Relaxed crystal structures

ThTc2 (P63/mmc), relaxed in r2SCAN:
{"group": "P6_3/mmc", "cell": {"a": 5.224, "c": 9.808}, "sites": [["Th", "4f", "1/3", "2/3", 0.0645], ["Tc", "2a", 0, 0, 0], ["Tc", "6h", 0.8306, 0.6612, 0.25]]}

Y2Tc3Ru (P63/mmc), relaxed in r2SCAN:
{"group": "P6_3/mmc", "cell": {"a": 5.195, "c": 9.295}, "sites": [["Y", "4f", "1/3", "2/3", 0.0636], ["Ru", "2a", 0, 0, 0], ["Tc", "6h", 0.8303, 0.6606, 0.25]]}

Y2ReTc3 (P63/mmc), relaxed in r2SCAN:
{"group": "P6_3/mmc", "cell": {"a": 5.407, "c": 8.711}, "sites": [["Y", "4f", "1/3", "2/3", 0.0622], ["Re", "2a", 0, 0, 0], ["Tc", "6h", 0.8292, 0.6584, 0.25]]}

Y2ReTc3 (P63/mmc), relaxed in PBEsol:
{"group": "P6_3/mmc", "cell": {"a": 5.377, "c": 8.601}, "sites": [["Y", "4f", "1/3", "2/3", 0.0622], ["Re", "2a", 0, 0, 0], ["Tc", "6h", 0.8292, 0.6584, 0.25]]}

Lu2ReTc3 (P63/mmc), relaxed in r2SCAN:
{"group": "P6_3/mmc", "cell": {"a": 5.325, "c": 8.644}, "sites": [["Lu", "4f", "1/3", "2/3", 0.062], ["Re", "2a", 0, 0, 0], ["Tc", "6h", 0.8283, 0.6566, 0.25]]}
